Relaxed structures: TiAl(101) on HfO2(001) (baddeleyite structure)

The metal film is strained to fit the substrate, and the learned potential PET-MAD placed it. DFT then relaxed the substrate's upper half and the film's two nearest planes, with the rest of the film rigid.

The substrate's slab alone (32 Hf and 64 O atoms), relaxed in r2SCAN+rVV10:
96
Lattice="0 5.1839 0 -20.3692 0 0 0 0 29.4929" pbc="T T F"
O -18.882 1.514 5.5
O -13.789 1.514 5.5
O -8.697 1.514 5.5
O -3.605 1.514 5.5
O -16.575 4.166 5.854
O -11.482 4.166 5.854
O -6.39 4.166 5.854
O -1.298 4.166 5.854
Hf -20.101 0.239 6.414
Hf -15.009 0.239 6.414
Hf -9.917 0.239 6.414
Hf -4.824 0.239 6.414
Hf -17.747 2.763 6.657
Hf -12.654 2.763 6.657
Hf -7.562 2.763 6.657
Hf -2.47 2.763 6.657
O -16.241 1.546 7.155
O -11.149 1.546 7.155
O -6.056 1.546 7.155
O -0.964 1.546 7.155
O -19.331 3.871 7.583
O -14.238 3.871 7.583
O -9.146 3.871 7.583
O -4.054 3.871 7.583
O -18.961 1.202 8.057
O -13.869 1.202 8.057
O -8.776 1.202 8.057
O -3.684 1.202 8.057
O -17.013 3.508 8.587
O -11.921 3.508 8.587
O -6.828 3.508 8.587
O -1.736 3.508 8.587
Hf -15.34 2.372 8.974
Hf -10.248 2.372 8.974
Hf -5.155 2.372 8.974
Hf -0.063 2.372 8.974
Hf -18.197 4.947 9.362
Hf -13.104 4.947 9.362
Hf -8.012 4.947 9.362
Hf -2.92 4.947 9.362
O -16.541 0.927 9.732
O -11.449 0.927 9.732
O -6.357 0.927 9.732
O -1.264 0.927 9.732
O -19.782 3.844 10.377
O -14.69 3.844 10.377
O -9.597 3.844 10.377
O -4.505 3.844 10.377
O -19.284 1.351 10.613
O -14.247 1.335 10.689
O -9.142 1.301 10.672
O -4.02 1.27 10.713
O -2.05 4.034 11.205
O -17.364 4.218 11.193
O -12.326 4.243 11.198
O -7.225 4.165 11.202
Hf -5.582 0.113 11.65
Hf -10.705 0.226 11.628
Hf -0.45 0.234 11.584
Hf -15.839 0.3 11.641
Hf -3.244 2.688 12.03
Hf -8.451 2.774 11.989
Hf -13.553 2.85 11.996
Hf -18.689 2.932 12.054
O -6.892 1.505 12.392
O -11.94 1.642 12.399
O -1.982 1.123 12.639
O -17.237 1.493 12.616
O -4.818 3.664 12.867
O -9.96 3.915 12.894
O -15.016 4.083 12.909
O -19.894 4.312 12.946
O -19.937 1.643 13.098
O -9.628 1.251 13.415
O -14.681 1.472 13.371
O -4.704 0.927 13.505
O -7.594 3.52 13.819
O -12.636 3.72 13.789
O -17.711 3.802 13.929
O -2.438 3.261 13.999
Hf -18.58 0.458 14.264
Hf -6.197 2.137 14.331
Hf -11.155 2.453 14.297
Hf -16.099 2.738 14.394
Hf -1.266 1.619 14.507
Hf -8.845 4.852 14.548
Hf -13.808 5.121 14.517
Hf -3.896 4.516 14.604
O -7.37 0.853 15.238
O -12.316 1.107 15.18
O -17.051 1.273 15.262
O -2.601 0.581 15.435
O -20.061 0.838 15.473
O -5.123 3.337 15.533
O -10.068 3.645 15.5
O -14.974 3.919 15.539

The substrate's slab alone (32 Hf and 64 O atoms), relaxed in r2SCAN+rVV10:
96
Lattice="0 5.1839 0 -20.3692 0 0 0 0 29.4929" pbc="T T F"
O -18.882 1.514 5.5
O -13.789 1.514 5.5
O -8.697 1.514 5.5
O -3.605 1.514 5.5
O -16.575 4.166 5.854
O -11.482 4.166 5.854
O -6.39 4.166 5.854
O -1.298 4.166 5.854
Hf -20.101 0.239 6.414
Hf -15.009 0.239 6.414
Hf -9.917 0.239 6.414
Hf -4.824 0.239 6.414
Hf -17.747 2.763 6.657
Hf -12.654 2.763 6.657
Hf -7.562 2.763 6.657
Hf -2.47 2.763 6.657
O -16.241 1.546 7.155
O -11.149 1.546 7.155
O -6.056 1.546 7.155
O -0.964 1.546 7.155
O -19.331 3.871 7.583
O -14.238 3.871 7.583
O -9.146 3.871 7.583
O -4.054 3.871 7.583
O -18.961 1.202 8.057
O -13.869 1.202 8.057
O -8.776 1.202 8.057
O -3.684 1.202 8.057
O -17.013 3.508 8.587
O -11.921 3.508 8.587
O -6.828 3.508 8.587
O -1.736 3.508 8.587
Hf -15.34 2.372 8.974
Hf -10.248 2.372 8.974
Hf -5.155 2.372 8.974
Hf -0.063 2.372 8.974
Hf -18.197 4.947 9.362
Hf -13.104 4.947 9.362
Hf -8.012 4.947 9.362
Hf -2.92 4.947 9.362
O -16.541 0.927 9.732
O -11.449 0.927 9.732
O -6.357 0.927 9.732
O -1.264 0.927 9.732
O -19.782 3.844 10.377
O -14.69 3.844 10.377
O -9.597 3.844 10.377
O -4.505 3.844 10.377
O -19.313 1.32 10.68
O -14.221 1.32 10.68
O -9.129 1.32 10.68
O -4.036 1.32 10.68
O -17.425 4.242 11.218
O -12.333 4.242 11.218
O -7.24 4.242 11.218
O -2.148 4.242 11.218
Hf -15.788 0.235 11.625
Hf -10.695 0.235 11.625
Hf -5.603 0.235 11.625
Hf -0.511 0.235 11.625
Hf -18.635 2.82 12.007
Hf -13.542 2.82 12.007
Hf -8.45 2.82 12.007
Hf -3.358 2.82 12.007
O -16.972 1.668 12.402
O -11.88 1.668 12.402
O -6.787 1.668 12.402
O -1.695 1.668 12.402
O -20.102 3.987 12.916
O -15.01 3.987 12.916
O -9.918 3.987 12.916
O -4.825 3.987 12.916
O -19.747 1.32 13.426
O -14.655 1.32 13.426
O -9.562 1.32 13.426
O -4.47 1.32 13.426
O -17.726 3.656 13.817
O -12.634 3.656 13.817
O -7.542 3.656 13.817
O -2.449 3.656 13.817
Hf -16.234 2.424 14.332
Hf -11.142 2.424 14.332
Hf -6.05 2.424 14.332
Hf -0.957 2.424 14.332
Hf -18.965 4.953 14.572
Hf -13.873 4.953 14.572
Hf -8.781 4.953 14.572
Hf -3.688 4.953 14.572
O -17.408 1.029 15.141
O -12.315 1.029 15.141
O -7.223 1.029 15.141
O -2.131 1.029 15.141
O -20.188 3.678 15.48
O -15.095 3.678 15.48
O -10.003 3.678 15.48
O -4.911 3.678 15.48

The strained film alone (28 Al and 28 Ti atoms), relaxed in r2SCAN+rVV10:
56
Lattice="0 5.1839 0 -20.3692 0 0 0 0 29.4929" pbc="T T F"
Al -20.045 5.139 17.419
Al -17.135 5.139 17.419
Al -14.226 5.139 17.419
Al -11.316 5.139 17.419
Al -8.406 5.139 17.419
Al -5.496 5.139 17.419
Al -2.586 5.139 17.419
Ti -18.591 2.518 17.525
Ti -15.681 2.518 17.525
Ti -12.771 2.518 17.525
Ti -9.861 2.518 17.525
Ti -6.951 2.518 17.525
Ti -4.041 2.518 17.525
Ti -1.131 2.518 17.525
Al -20.045 1.533 19.711
Al -17.135 1.533 19.711
Al -14.225 1.533 19.711
Al -11.315 1.533 19.711
Al -8.405 1.533 19.711
Al -5.495 1.533 19.711
Al -2.585 1.533 19.711
Ti -18.59 4.122 19.72
Ti -15.68 4.122 19.72
Ti -12.771 4.122 19.72
Ti -9.861 4.122 19.72
Ti -6.951 4.122 19.72
Ti -4.041 4.122 19.72
Ti -1.131 4.122 19.72
Ti -18.59 0.559 21.978
Ti -15.68 0.559 21.978
Ti -12.77 0.559 21.978
Ti -9.86 0.559 21.978
Ti -6.95 0.559 21.978
Ti -4.04 0.559 21.978
Ti -1.131 0.559 21.978
Al -20.045 3.151 21.978
Al -17.135 3.151 21.978
Al -14.225 3.151 21.978
Al -11.315 3.151 21.978
Al -8.405 3.151 21.978
Al -5.495 3.151 21.978
Al -2.585 3.151 21.978
Ti -18.59 2.237 24.286
Ti -15.68 2.237 24.286
Ti -12.77 2.237 24.286
Ti -9.86 2.237 24.286
Ti -6.95 2.237 24.286
Ti -4.04 2.237 24.286
Ti -1.131 2.237 24.286
Al -20.045 4.828 24.286
Al -17.135 4.828 24.286
Al -14.225 4.828 24.286
Al -11.315 4.828 24.286
Al -8.405 4.828 24.286
Al -5.495 4.828 24.286
Al -2.585 4.828 24.286
